Relaxed structures: Cmcm V2B3(111) on I4/mmm Ba2ZrS4(101)

2 cells of V2B3(111) on 2 of Ba2ZrS4(101), with [10-1] along [11-1]; the film is strained by +4.5% and +0.4% in the plane and −0.6% along its normal. The learned potential PET-MAD placed the film on the substrate, for up to three pairs of terminations. DFT then relaxed up to 6 Å on each side of the interface, with the rest of the substrate held and the rest of the film rigid, and the same atoms of each slab alone.

The interface (60 B, 20 Ba, 40 S, 40 V and 10 Zr atoms), relaxed in r2SCAN+rVV10:
170
Lattice="-2.4792 8.2626 0 -9.917 0 0 0 0 48" pbc="T T F"
Ba -7.439 4.789 7.327
S -9.68 6.959 7.55
S -5.197 6.963 7.559
Ba -9.905 0.384 8.664
Ba -4.965 0.515 8.871
S -9.598 3.451 9.15
S -5.282 3.508 9.181
Zr -9.941 5.912 9.813
Zr -4.94 5.936 9.823
S -2.482 5.755 9.864
S -7.443 6.007 10.194
S -7.556 0.112 10.825
S -2.364 0.162 10.814
Ba -7.467 3.114 11.73
Ba -2.456 3.096 11.793
S -9.968 5.194 12.299
S -4.908 5.214 12.305
Ba -7.438 7.341 13.001
Ba -2.479 7.341 13.001
S -9.917 2.003 13.921
S -4.958 2.003 13.921
Zr -9.917 4.463 14.695
S -7.438 4.463 14.695
Zr -4.958 4.463 14.695
S -2.479 4.463 14.695
S -9.917 6.924 15.469
S -4.958 6.924 15.469
Ba -7.438 1.586 16.389
Ba -2.479 1.586 16.389
S -9.917 3.72 17.06
S -4.958 3.72 17.06
Ba -7.438 5.853 17.731
Ba -2.479 5.853 17.731
S -9.917 0.515 18.651
S -4.958 0.515 18.651
Zr -9.917 2.976 19.425
S -7.438 2.976 19.425
Zr -4.958 2.976 19.425
S -2.479 2.976 19.425
S -9.917 5.436 20.199
S -4.958 5.436 20.199
Ba -7.438 0.099 21.119
Ba -2.479 0.099 21.119
S -9.917 2.232 21.79
S -4.958 2.232 21.79
Ba -7.438 4.365 22.461
Ba -2.479 4.365 22.461
S -7.438 7.29 23.381
S -2.479 7.29 23.381
Zr -9.917 1.488 24.155
S -7.438 1.488 24.155
Zr -4.958 1.488 24.155
S -2.479 1.488 24.155
S -9.913 3.978 24.873
S -4.971 3.913 25.149
Ba -4.784 6.972 25.576
Ba -10.042 6.911 25.732
S -5.116 0.612 26.543
S -9.848 0.797 26.57
Ba -7.571 2.858 26.977
Ba -2.344 2.852 27.02
S -2.243 5.933 27.821
S -4.995 8.09 28.479
S -8.046 5.427 28.653
Zr -7.393 7.803 28.828
S -7.42 0.416 29.13
Zr -2.561 8.233 29.159
Ba -4.679 5.112 29.289
S -10.077 2.645 29.354
S -4.668 2.088 29.932
B -9.489 3.848 30.741
V -8.246 2.003 30.832
V -9.385 6.131 30.8
B -10.708 7.92 30.823
B -6.093 2.854 30.951
V -7.401 4.698 31.035
V -6.059 0.506 31.113
B -7.242 6.945 31.15
B -3.76 8.062 31.426
B -2.503 4.001 31.497
B -10.833 4.585 31.546
B -9.578 0.383 31.622
V -1.057 2.213 31.627
V -2.283 6.352 31.668
B -5.519 4.142 32.086
B -6.711 8.225 32.178
B -2.574 0.543 32.268
V -4.036 2.333 32.281
B -3.837 4.704 32.25
V -5.305 6.48 32.381
B -9.095 1.673 32.812
B -10.314 5.789 32.816
V -9.047 3.965 32.89
V -10.299 8.093 32.922
V -6.856 2.49 33.053
B -6.807 4.763 33.145
V -8.108 6.618 33.097
B -5.548 0.638 33.178
B -2.178 1.776 33.513
B -3.417 5.909 33.529
V -0.721 0.015 33.65
B -10.425 2.361 33.737
V -1.95 4.139 33.661
B -11.661 6.481 33.746
B -5.091 1.921 34.282
B -6.342 6.039 34.291
V -3.642 0.134 34.377
V -4.892 4.254 34.359
B -3.428 2.489 34.471
B -4.675 6.616 34.477
B -9.94 3.621 34.906
B -11.183 7.752 34.915
V -8.667 1.78 34.987
V -9.905 5.908 34.997
V -6.467 0.303 35.158
B -6.436 2.574 35.228
V -7.712 4.424 35.154
B -7.677 6.701 35.244
B -3.02 3.735 35.631
B -4.26 7.866 35.631
V -1.574 1.958 35.731
V -2.814 6.09 35.731
B -0.116 0.177 35.83
B -1.355 4.308 35.83
B -5.951 3.841 36.369
B -7.191 7.972 36.369
V -4.49 2.073 36.459
V -5.73 6.204 36.459
B -3.049 0.284 36.559
B -4.288 4.415 36.559
B -9.555 1.433 36.988
B -10.794 5.564 36.988
V -9.519 3.721 37.086
V -10.758 7.852 37.086
B -6.034 0.377 37.32
V -7.326 2.224 37.252
B -7.273 4.509 37.32
V -8.566 6.355 37.252
B -2.621 1.532 37.701
B -3.861 5.664 37.701
V -2.428 3.873 37.784
V -3.668 8.005 37.784
B -0.957 2.106 37.93
B -2.196 6.237 37.93
B -5.566 1.671 38.449
B -6.806 5.802 38.449
V -5.327 4.015 38.493
V -6.566 8.146 38.493
B -3.89 2.239 38.639
B -5.129 6.37 38.639
V -9.144 1.464 39.117
V -10.383 5.595 39.117
B -10.395 3.33 39.208
B -11.634 7.461 39.208
V -6.865 0.037 39.287
V -8.105 4.168 39.287
B -6.899 2.305 39.546
B -8.138 6.436 39.546
V -2.075 1.596 39.786
V -3.314 5.727 39.786
B -3.415 3.444 40
B -1.828 4.056 39.957
B -4.654 7.575 40
B -3.067 8.187 39.957
V -4.886 1.784 40.463
B -6.343 3.66 40.488
V -6.126 5.916 40.463
B -7.582 7.791 40.488
B -3.54 0.052 40.689
B -4.779 4.184 40.689

The slab of I4/mmm Ba2ZrS4(101) alone (20 Ba, 40 S and 10 Zr atoms), relaxed in r2SCAN+rVV10:
70
Lattice="-2.4792 8.2626 0 -9.917 0 0 0 0 35.84" pbc="T T F"
Ba -7.439 4.789 6.583
S -9.68 6.959 6.806
S -5.197 6.963 6.815
Ba -9.905 0.384 7.92
Ba -4.965 0.515 8.127
S -9.598 3.451 8.406
S -5.282 3.508 8.437
S -2.482 5.755 9.12
Zr -9.941 5.912 9.069
Zr -4.94 5.936 9.079
S -7.443 6.007 9.45
S -7.556 0.112 10.081
S -2.364 0.162 10.07
Ba -7.467 3.114 10.986
Ba -2.456 3.096 11.049
S -9.968 5.194 11.555
S -4.908 5.214 11.561
Ba -7.438 7.341 12.257
Ba -2.479 7.341 12.257
S -9.917 2.003 13.177
S -4.958 2.003 13.177
Zr -9.917 4.463 13.951
S -7.438 4.463 13.951
Zr -4.958 4.463 13.951
S -2.479 4.463 13.951
S -9.917 6.924 14.725
S -4.958 6.924 14.725
Ba -7.438 1.586 15.645
Ba -2.479 1.586 15.645
S -9.917 3.72 16.316
S -4.958 3.72 16.316
Ba -7.438 5.853 16.987
Ba -2.479 5.853 16.987
S -9.917 0.515 17.907
S -4.958 0.515 17.907
Zr -9.917 2.976 18.681
S -7.438 2.976 18.681
Zr -4.958 2.976 18.681
S -2.479 2.976 18.681
S -9.917 5.436 19.455
S -4.958 5.436 19.455
Ba -7.438 0.099 20.375
Ba -2.479 0.099 20.375
S -9.917 2.232 21.046
S -4.958 2.232 21.046
Ba -7.438 4.365 21.717
Ba -2.479 4.365 21.717
S -7.438 7.29 22.637
S -2.479 7.29 22.637
Zr -9.917 1.488 23.411
S -7.438 1.488 23.411
Zr -4.958 1.488 23.411
S -2.479 1.488 23.411
S -4.957 3.938 24.144
S -9.916 3.959 24.191
Ba -4.941 6.863 25.024
Ba -9.953 6.859 25.23
S -9.983 0.681 25.762
S -4.886 0.678 25.77
Ba -7.458 2.929 26.463
Ba -2.434 2.978 26.469
S -7.162 5.937 27.349
S -2.717 5.968 27.31
Zr -4.954 0.12 28.093
Zr -9.92 0.253 28.134
S -9.905 8.127 28.36
S -4.992 2.546 28.548
S -9.865 2.6 28.511
S -2.486 0.124 28.889
Ba -4.902 5.383 29.277

The strained slab of Cmcm V2B3(111) alone (60 B and 40 V atoms), relaxed in r2SCAN+rVV10:
100
Lattice="-2.4792 8.2626 0 -9.917 0 0 0 0 23.04" pbc="T T F"
B -9.371 3.887 6.555
B -10.61 8.018 6.555
V -8.173 2.063 6.718
V -9.413 6.194 6.718
V -6.088 0.519 6.855
B -6.065 2.751 6.86
V -7.328 4.65 6.855
B -7.304 6.883 6.86
B -9.582 0.419 7.244
B -10.822 4.551 7.244
B -2.495 3.943 7.278
B -3.735 8.074 7.278
V -1.031 2.237 7.446
V -2.271 6.368 7.446
B -5.473 4.111 7.822
B -6.713 8.243 7.822
B -2.58 0.559 7.996
B -3.82 4.69 7.996
V -4.045 2.343 8.095
V -5.284 6.474 8.095
B -9.1 1.655 8.618
B -10.34 5.787 8.618
V -9.041 3.963 8.719
V -10.281 8.095 8.719
B -5.542 0.623 8.931
V -6.877 2.47 8.88
B -6.781 4.755 8.931
V -8.117 6.602 8.88
B -2.16 1.772 9.286
B -3.4 5.903 9.286
V -0.693 0.018 9.456
B -10.415 2.356 9.544
V -1.933 4.149 9.456
B -11.655 6.487 9.544
V -3.638 0.125 10.148
B -5.087 1.91 10.06
V -4.877 4.256 10.148
B -6.326 6.041 10.06
B -3.425 2.486 10.236
B -4.665 6.617 10.236
B -9.934 3.612 10.71
B -11.174 7.743 10.71
V -8.659 1.778 10.791
V -9.899 5.909 10.791
V -6.463 0.292 10.948
V -7.703 4.424 10.948
B -6.418 2.565 11.026
B -7.657 6.697 11.026
B -3.015 3.728 11.417
B -4.254 7.859 11.417
V -1.569 1.951 11.518
V -2.808 6.082 11.518
B -0.11 0.169 11.616
B -1.35 4.301 11.616
V -4.484 2.066 12.246
B -5.946 3.833 12.156
V -5.724 6.197 12.246
B -7.185 7.965 12.156
B -3.043 0.276 12.346
B -4.283 4.407 12.346
B -9.549 1.425 12.774
B -10.789 5.556 12.774
V -9.513 3.714 12.873
V -10.753 7.845 12.873
V -7.321 2.217 13.039
V -8.56 6.348 13.039
B -6.028 0.37 13.106
B -7.268 4.501 13.106
B -2.615 1.525 13.487
B -3.855 5.656 13.487
V -2.423 3.866 13.57
V -3.662 7.997 13.57
B -0.951 2.098 13.717
B -2.191 6.23 13.717
B -5.56 1.663 14.235
B -6.8 5.795 14.235
V -5.321 4.008 14.279
V -6.561 8.139 14.279
B -3.884 2.232 14.425
B -5.124 6.363 14.425
V -9.138 1.457 14.903
V -10.378 5.588 14.903
B -10.389 3.322 14.995
B -11.629 7.454 14.995
V -6.86 0.03 15.074
V -8.1 4.161 15.074
B -6.893 2.297 15.332
B -8.133 6.429 15.332
V -2.069 1.589 15.573
V -3.309 5.72 15.573
B -1.822 4.048 15.743
B -3.062 8.179 15.743
B -3.409 3.437 15.787
B -4.649 7.568 15.787
V -4.881 1.777 16.25
V -6.12 5.908 16.25
B -6.337 3.653 16.274
B -7.577 7.784 16.274
B -3.534 0.045 16.475
B -4.774 4.176 16.475

The interface (60 B, 20 Ba, 40 S, 40 V and 10 Zr atoms), relaxed in r2SCAN+rVV10:
170
Lattice="-2.4792 8.2626 0 -9.917 0 0 0 0 48" pbc="T T F"
Ba -7.439 4.789 7.362
S -9.68 6.959 7.585
S -5.197 6.963 7.594
Ba -9.905 0.384 8.699
Ba -4.965 0.515 8.906
S -9.598 3.451 9.185
S -5.282 3.508 9.216
Zr -9.941 5.912 9.847
S -2.482 5.755 9.898
Zr -4.94 5.936 9.857
S -7.443 6.007 10.228
S -2.364 0.162 10.849
S -7.556 0.112 10.859
Ba -7.467 3.114 11.764
Ba -2.456 3.096 11.828
S -9.968 5.194 12.333
S -4.908 5.214 12.34
Ba -7.438 7.341 13.035
Ba -2.479 7.341 13.035
S -9.917 2.003 13.955
S -4.958 2.003 13.955
Zr -9.917 4.463 14.729
S -7.438 4.463 14.729
Zr -4.958 4.463 14.729
S -2.479 4.463 14.729
S -9.917 6.924 15.503
S -4.958 6.924 15.503
Ba -7.438 1.586 16.423
Ba -2.479 1.586 16.423
S -9.917 3.72 17.094
S -4.958 3.72 17.094
Ba -7.438 5.853 17.765
Ba -2.479 5.853 17.765
S -9.917 0.515 18.685
S -4.958 0.515 18.685
Zr -9.917 2.976 19.459
S -7.438 2.976 19.459
Zr -4.958 2.976 19.459
S -2.479 2.976 19.459
S -9.917 5.436 20.233
S -4.958 5.436 20.233
Ba -7.438 0.099 21.153
Ba -2.479 0.099 21.153
S -9.917 2.232 21.824
S -4.958 2.232 21.824
Ba -7.438 4.365 22.495
Ba -2.479 4.365 22.495
S -7.438 7.29 23.415
S -2.479 7.29 23.415
Zr -9.917 1.488 24.189
S -7.438 1.488 24.189
Zr -4.958 1.488 24.189
S -2.479 1.488 24.189
S -9.951 4.01 24.86
S -5.025 3.962 25.05
Ba -4.829 6.993 25.659
Ba -9.955 6.977 25.888
S -9.926 0.736 26.543
S -4.913 0.73 26.589
Ba -7.693 3.136 26.864
Ba -2.446 2.748 27.131
S -2.373 5.745 27.876
S -7.397 0.687 28.527
S -8.065 5.845 28.465
S -4.958 8.113 28.632
Zr -4.986 0.043 29.121
Zr -12.237 7.92 29.104
Ba -5.118 5.207 29.317
S -10.034 2.237 29.383
S -4.399 2.384 30.029
B -9.111 3.319 30.614
V -7.751 1.34 30.847
V -8.887 5.583 30.821
B -10.384 7.231 30.779
B -7.511 3.681 30.916
B -8.806 7.797 31.029
B -3.395 7.458 31.401
B -2.096 3.401 31.497
B -10.415 3.982 31.538
V -0.672 1.601 31.62
V -1.887 5.723 31.642
B -11.679 8.018 31.565
B -6.947 5.043 31.862
B -5.787 0.844 31.983
V -5.736 3.139 32.031
V -3.513 1.756 32.212
V -6.993 7.289 32.174
B -4.738 8.159 32.193
B -3.454 4.087 32.252
V -4.762 5.891 32.375
B -8.767 1.015 32.763
B -9.969 5.14 32.788
B -7.092 1.579 32.947
V -8.556 3.349 32.886
V -9.799 7.477 32.905
B -8.304 5.686 32.961
B -1.785 1.128 33.484
B -3.005 5.269 33.523
V -1.546 3.502 33.65
V -2.795 7.65 33.612
B -10.031 1.713 33.721
B -11.258 5.837 33.732
B -6.611 2.855 34.083
B -7.85 6.965 34.119
V -5.345 1.008 34.174
V -6.563 5.122 34.171
V -4.358 3.654 34.334
V -5.594 7.801 34.333
B -3.095 1.817 34.415
B -4.321 5.949 34.457
B -9.599 2.955 34.868
B -10.847 7.09 34.88
V -8.154 1.175 34.955
V -9.392 5.297 34.959
B -7.94 3.521 35.053
B -9.187 7.654 35.062
B -2.616 3.071 35.598
B -3.853 7.215 35.604
V -1.161 1.299 35.703
V -2.4 5.43 35.703
B -10.871 3.656 35.802
B -12.11 7.787 35.802
B -6.234 0.68 36.186
B -7.474 4.812 36.186
V -6.189 2.963 36.266
V -7.429 7.094 36.266
V -3.988 1.46 36.44
V -5.228 5.592 36.44
B -3.943 3.752 36.527
B -5.183 7.883 36.527
B -9.216 0.767 36.959
V -9.016 3.122 37.047
B -10.456 4.899 36.959
V -10.255 7.253 37.047
B -7.561 1.338 37.143
B -8.8 5.469 37.143
B -2.221 0.888 37.677
B -3.46 5.019 37.677
V -2.016 3.235 37.759
V -3.256 7.366 37.759
B -0.559 1.469 37.909
B -1.799 5.6 37.909
V -5.772 0.781 38.327
B -7.106 2.62 38.272
V -7.011 4.912 38.327
B -8.345 6.752 38.272
V -4.845 3.393 38.497
V -6.085 7.524 38.497
B -3.535 1.575 38.607
B -4.775 5.706 38.607
V -8.608 0.891 39.098
V -9.847 5.022 39.098
B -10.066 2.671 39.206
B -11.305 6.802 39.206
B -8.411 3.269 39.358
B -9.651 7.4 39.358
V -1.667 0.987 39.76
V -2.907 5.118 39.76
B -1.458 3.433 39.94
B -2.698 7.564 39.94
B -3.051 2.829 39.962
B -4.291 6.96 39.962
B -6.596 0.474 40.341
V -6.557 2.723 40.335
B -7.836 4.606 40.341
V -7.796 6.854 40.335
V -4.463 1.185 40.494
V -5.702 5.316 40.494
B -4.492 3.493 40.657
B -5.732 7.624 40.657

The strained slab of Cmcm V2B3(111) alone (60 B and 40 V atoms), relaxed in r2SCAN+rVV10:
100
Lattice="-2.4792 8.2626 0 -9.917 0 0 0 0 23.04" pbc="T T F"
B -9.109 3.211 6.544
B -10.349 7.342 6.544
B -7.55 3.726 6.746
B -8.79 7.858 6.746
V -7.76 1.429 6.782
V -9 5.56 6.782
B -10.491 3.935 7.184
B -11.731 8.066 7.184
B -2.158 3.34 7.286
B -3.398 7.471 7.286
V -0.662 1.641 7.446
V -1.902 5.773 7.446
B -5.738 0.952 7.658
B -6.978 5.084 7.658
V -5.788 3.199 7.963
B -3.519 4.045 8.011
V -7.028 7.33 7.963
B -4.759 8.176 8.011
V -3.536 1.768 8.119
V -4.776 5.899 8.119
B -8.778 1 8.596
B -10.017 5.132 8.596
V -8.574 3.356 8.748
V -9.813 7.488 8.748
B -7.096 1.573 8.794
B -8.335 5.704 8.794
B -1.801 1.14 9.303
B -3.041 5.271 9.303
B -10.052 1.714 9.539
V -1.579 3.512 9.46
B -11.292 5.845 9.539
V -2.818 7.644 9.46
B -6.644 2.858 9.936
B -7.883 6.989 9.936
V -5.35 1.022 9.998
V -6.589 5.154 9.998
V -4.387 3.662 10.153
V -5.627 7.793 10.153
B -3.108 1.818 10.257
B -4.348 5.949 10.257
B -9.629 2.959 10.698
B -10.869 7.09 10.698
V -8.186 1.174 10.78
V -9.425 5.305 10.78
B -7.97 3.53 10.882
B -9.209 7.661 10.882
B -2.636 3.08 11.421
B -3.876 7.212 11.421
V -1.184 1.303 11.524
V -2.423 5.434 11.524
B -10.894 3.66 11.623
B -12.133 7.791 11.623
B -6.257 0.684 12.007
B -7.497 4.816 12.007
V -6.212 2.966 12.087
V -7.452 7.098 12.087
V -4.011 1.464 12.261
B -3.966 3.756 12.348
V -5.251 5.596 12.261
B -5.206 7.887 12.348
B -9.239 0.771 12.78
B -10.479 4.902 12.78
V -9.039 3.126 12.869
V -10.278 7.257 12.869
B -7.584 1.341 12.964
B -8.823 5.473 12.964
B -2.244 0.891 13.498
B -3.483 5.023 13.498
V -2.039 3.239 13.58
V -3.279 7.37 13.58
B -0.582 1.473 13.73
B -1.822 5.604 13.73
V -5.795 0.784 14.148
B -7.128 2.624 14.094
V -7.034 4.915 14.148
B -8.368 6.755 14.094
V -4.868 3.397 14.318
V -6.108 7.528 14.318
B -3.558 1.578 14.428
B -4.798 5.71 14.428
V -8.631 0.895 14.92
V -9.87 5.026 14.92
B -10.089 2.674 15.027
B -11.328 6.806 15.027
B -8.434 3.273 15.179
B -9.674 7.404 15.179
V -1.69 0.99 15.581
V -2.93 5.122 15.581
B -3.074 2.832 15.784
B -1.481 3.436 15.761
B -4.314 6.964 15.784
B -2.721 7.568 15.761
B -6.619 0.478 16.162
V -6.58 2.727 16.156
B -7.859 4.609 16.162
V -7.819 6.858 16.156
V -4.486 1.189 16.315
V -5.725 5.32 16.315
B -4.515 3.496 16.478
B -5.755 7.628 16.478

The interface (60 B, 20 Ba, 40 S, 40 V and 10 Zr atoms), relaxed in r2SCAN+rVV10:
170
Lattice="-2.4792 8.2626 0 -9.917 0 0 0 0 48" pbc="T T F"
Ba -7.439 4.789 7.297
S -9.68 6.959 7.52
S -5.197 6.963 7.529
Ba -9.905 0.384 8.634
Ba -4.965 0.515 8.84
S -9.598 3.451 9.119
S -5.282 3.508 9.151
S -2.482 5.755 9.833
Zr -9.941 5.912 9.782
Zr -4.94 5.936 9.792
S -7.443 6.007 10.163
S -7.556 0.112 10.794
S -2.364 0.162 10.784
Ba -7.467 3.114 11.699
Ba -2.456 3.096 11.763
S -9.968 5.194 12.268
S -4.908 5.214 12.275
Ba -7.438 7.341 12.97
Ba -2.479 7.341 12.97
S -9.917 2.003 13.89
S -4.958 2.003 13.89
Zr -9.917 4.463 14.664
S -7.438 4.463 14.664
Zr -4.958 4.463 14.664
S -2.479 4.463 14.664
S -9.917 6.924 15.438
S -4.958 6.924 15.438
Ba -7.438 1.586 16.358
Ba -2.479 1.586 16.358
S -9.917 3.72 17.029
S -4.958 3.72 17.029
Ba -7.438 5.853 17.7
Ba -2.479 5.853 17.7
S -9.917 0.515 18.62
S -4.958 0.515 18.62
Zr -9.917 2.976 19.394
S -7.438 2.976 19.394
Zr -4.958 2.976 19.394
S -2.479 2.976 19.394
S -9.917 5.436 20.168
S -4.958 5.436 20.168
Ba -7.438 0.099 21.088
Ba -2.479 0.099 21.088
S -9.917 2.232 21.759
S -4.958 2.232 21.759
Ba -7.438 4.365 22.43
Ba -2.479 4.365 22.43
S -7.438 7.29 23.35
S -2.479 7.29 23.35
Zr -9.917 1.488 24.124
S -7.438 1.488 24.124
Zr -4.958 1.488 24.124
S -2.479 1.488 24.124
S -9.901 3.985 24.819
S -4.967 3.922 25.017
Ba -4.823 6.97 25.584
Ba -9.998 6.931 25.735
S -5.016 0.653 26.505
S -9.898 0.812 26.523
Ba -7.515 2.83 26.953
Ba -2.343 2.82 27.034
S -2.29 5.917 27.678
S -7.706 5.438 28.503
S -5.066 8.182 28.486
S -7.422 0.386 28.787
Zr -7.525 7.831 28.869
Zr -2.497 8.113 29.089
Ba -4.675 5.302 29.326
S -10.241 2.276 29.593
S -4.972 2.435 29.955
B -7.89 2.847 31.003
B -6.302 3.359 30.985
B -9.12 6.92 31.023
V -6.503 0.944 31.087
V -7.752 5.169 31.073
B -7.518 7.44 31.206
B -1.533 0.288 31.538
V -1.512 2.719 31.579
B -2.691 4.601 31.578
V -9.295 1.279 31.742
V -2.746 6.857 31.738
B -10.529 7.629 31.667
B -9.201 3.565 31.78
V -10.5 5.364 31.804
B -5.811 4.651 32.096
B -4.555 0.484 32.205
B -2.886 1.082 32.272
V -4.355 2.837 32.328
B -4.141 5.225 32.306
V -5.604 7.003 32.402
B -7.529 0.619 32.974
B -8.747 4.764 33.022
V -7.284 2.998 33.122
V -8.534 7.111 33.143
B -5.84 1.176 33.193
B -7.06 5.303 33.179
B -2.446 2.319 33.554
B -3.7 6.447 33.61
V -1.153 0.509 33.701
V -2.385 4.618 33.703
V -10.108 3.154 33.835
V -11.357 7.29 33.828
B -8.839 1.305 33.916
B -10.075 5.439 33.946
B -5.418 2.453 34.311
B -6.664 6.579 34.319
V -3.963 0.678 34.41
V -5.21 4.789 34.403
B -3.751 3.016 34.505
B -5.004 7.157 34.52
B -8.355 2.563 35.087
B -9.595 6.699 35.106
V -6.908 0.795 35.18
V -8.146 4.915 35.191
B -6.695 3.138 35.273
B -7.935 7.263 35.287
B -2.04 0.158 35.685
B -3.285 4.279 35.683
V -2.014 2.442 35.766
V -3.253 6.568 35.772
V -9.719 0.952 35.941
V -10.958 5.084 35.941
B -9.685 3.234 36.023
B -10.924 7.365 36.023
B -5.043 0.268 36.403
B -6.282 4.399 36.403
V -4.839 2.622 36.494
V -6.078 6.753 36.494
B -3.378 0.842 36.598
B -4.618 4.973 36.598
B -7.965 0.365 37.18
B -9.204 4.496 37.18
V -7.765 2.724 37.273
V -9.004 6.855 37.273
B -6.312 0.94 37.367
B -7.552 5.071 37.367
B -2.901 2.105 37.753
B -4.141 6.236 37.753
V -1.611 0.265 37.855
V -2.851 4.396 37.855
V -10.576 2.881 38.003
V -11.815 7.013 38.003
B -9.27 1.058 38.114
B -10.51 5.189 38.114
V -4.438 0.428 38.532
B -5.911 2.219 38.487
V -5.678 4.559 38.532
B -7.151 6.35 38.487
B -4.229 2.789 38.674
B -5.468 6.921 38.674
V -7.336 0.515 39.317
V -8.575 4.647 39.317
B -8.839 2.28 39.421
B -10.079 6.411 39.421
B -7.186 2.854 39.611
B -8.426 6.985 39.611
V -2.488 2.159 39.88
V -3.727 6.291 39.88
V -0.284 0.639 39.997
B -3.743 4.018 39.982
V -1.523 4.77 39.997
B -4.982 8.149 39.982
B -10.279 2.922 40.16
B -11.518 7.053 40.16
B -5.455 0.075 40.542
V -5.245 2.329 40.498
B -6.694 4.206 40.542
V -6.484 6.461 40.498
B -3.883 0.595 40.719
B -5.122 4.727 40.719

The strained slab of Cmcm V2B3(111) alone (60 B and 40 V atoms), relaxed in r2SCAN+rVV10:
100
Lattice="-2.4792 8.2626 0 -9.917 0 0 0 0 23.04" pbc="T T F"
B -7.834 2.785 6.628
B -9.073 6.917 6.628
B -6.262 3.29 6.802
B -7.501 7.422 6.802
V -6.473 1.021 6.856
V -7.713 5.152 6.856
B -1.431 0.451 7.206
B -2.671 4.583 7.206
B -9.225 3.482 7.329
B -10.464 7.613 7.329
V -1.498 2.74 7.367
V -2.738 6.872 7.367
V -9.224 1.208 7.481
V -10.464 5.34 7.481
B -4.511 0.523 7.7
B -5.751 4.654 7.7
B -2.871 1.103 7.922
B -4.11 5.234 7.922
V -4.364 2.853 8.019
V -5.604 6.985 8.019
B -7.493 0.587 8.684
B -8.733 4.719 8.684
V -7.284 2.945 8.827
V -8.524 7.076 8.827
B -5.801 1.148 8.864
B -7.041 5.28 8.864
B -2.437 2.315 9.252
B -3.677 6.446 9.252
V -1.135 0.495 9.366
V -2.374 4.627 9.366
V -10.095 3.13 9.507
V -11.335 7.261 9.507
B -8.813 1.283 9.618
B -10.053 5.414 9.618
B -5.402 2.441 9.981
B -6.642 6.572 9.981
V -3.945 0.667 10.079
V -5.184 4.798 10.079
B -3.745 3.018 10.172
B -4.985 7.149 10.172
B -8.332 2.544 10.779
B -9.572 6.675 10.779
V -6.882 0.767 10.857
V -8.122 4.898 10.857
B -6.673 3.115 10.959
B -7.913 7.247 10.959
B -2.024 0.141 11.354
V -1.988 2.431 11.439
B -3.264 4.272 11.354
V -3.228 6.562 11.439
V -9.697 0.935 11.615
V -10.937 5.066 11.615
B -9.663 3.217 11.697
B -10.903 7.348 11.697
B -5.021 0.25 12.076
B -6.261 4.381 12.076
V -4.817 2.604 12.168
V -6.057 6.736 12.168
B -3.357 0.824 12.272
B -4.596 4.955 12.272
B -7.943 0.348 12.854
V -7.743 2.706 12.947
B -9.183 4.479 12.854
V -8.983 6.837 12.947
B -6.291 0.922 13.041
B -7.53 5.053 13.041
B -2.88 2.087 13.427
B -4.12 6.218 13.427
V -1.59 0.247 13.529
V -2.829 4.378 13.529
V -10.554 2.864 13.677
V -11.794 6.995 13.677
B -9.249 1.041 13.788
B -10.488 5.172 13.788
V -4.417 0.41 14.206
B -5.89 2.201 14.161
V -5.657 4.541 14.206
B -7.13 6.333 14.161
B -4.207 2.772 14.348
B -5.447 6.903 14.348
V -7.314 0.498 14.991
V -8.554 4.629 14.991
B -8.818 2.262 15.095
B -10.058 6.393 15.095
B -7.165 2.836 15.285
B -8.404 6.968 15.285
V -2.466 2.142 15.554
V -3.706 6.273 15.554
V -0.262 0.622 15.671
B -3.721 4 15.656
V -1.502 4.753 15.671
B -4.961 8.132 15.656
B -10.257 2.904 15.834
B -11.497 7.035 15.834
B -5.433 0.057 16.216
V -5.223 2.312 16.172
B -6.673 4.188 16.216
V -6.463 6.443 16.172
B -3.861 0.578 16.393
B -5.101 4.709 16.393
